Relaxed structures from a DFT study of the gas-phase oxidative addition Mo(CH2CHCH2)Cp(CO) + NH3 → MoH(CH2CHCH2)(NH2)Cp(CO)

They can include metastable forms and fragments. Learned potentials proposed many of the starting structures.

A free molecule (9 C, 13 H, 1 Mo, 1 N and 1 O atoms, singlet), relaxed in ωB97X-D3(BJ):
25
pbc="F F F"
Mo 0.299 -0.092 0.069
C 0.019 -0.568 -2.171
H -0.364 0.233 -2.81
H 0.919 -1.061 -2.547
C -0.905 -1.285 -1.377
H -1.949 -0.96 -1.368
C -0.473 -2.187 -0.375
H -1.227 -2.591 0.306
H 0.386 -2.839 -0.552
C 0.308 1.966 1.151
H 1.228 2.402 1.536
C -0.622 1.187 1.886
H -0.465 0.814 2.894
C -1.689 0.829 1.038
H -2.538 0.2 1.305
C -1.453 1.431 -0.238
H -2.102 1.366 -1.11
C -0.228 2.136 -0.173
H 0.224 2.713 -0.979
C 2.005 0.419 -0.621
O 3.02 0.805 -1.046
H 1.696 -0.973 -0.45
N 1.033 -1.027 1.796
H 0.852 -2.017 1.883
H 2.025 -0.9 1.957

The reactants' complex (9 C, 13 H, 1 Mo, 1 N and 1 O atoms, singlet), relaxed in ωB97X-D3(BJ):
25
pbc="F F F"
Mo -0.076 0.187 0.137
C 0.05 -1.955 0.817
H 0.87 -2.308 1.454
H -0.124 -2.571 -0.073
C -1.069 -1.318 1.416
H -1.144 -1.138 2.493
C -2.031 -0.826 0.469
H -2.273 -1.488 -0.371
H -2.893 -0.268 0.85
C -0.633 0.042 -2.107
H -1.487 -0.533 -2.461
C 0.706 -0.419 -2.04
H 1.059 -1.415 -2.305
C 1.502 0.64 -1.531
H 2.578 0.59 -1.353
C 0.673 1.782 -1.31
H 1.006 2.774 -1.008
C -0.667 1.402 -1.662
H -1.54 2.052 -1.661
C -0.856 1.481 1.355
O -1.353 2.279 2.036
N 1.72 0.244 1.535
H 2.442 -0.419 1.277
H 2.129 1.171 1.57
H 1.412 0.013 2.474
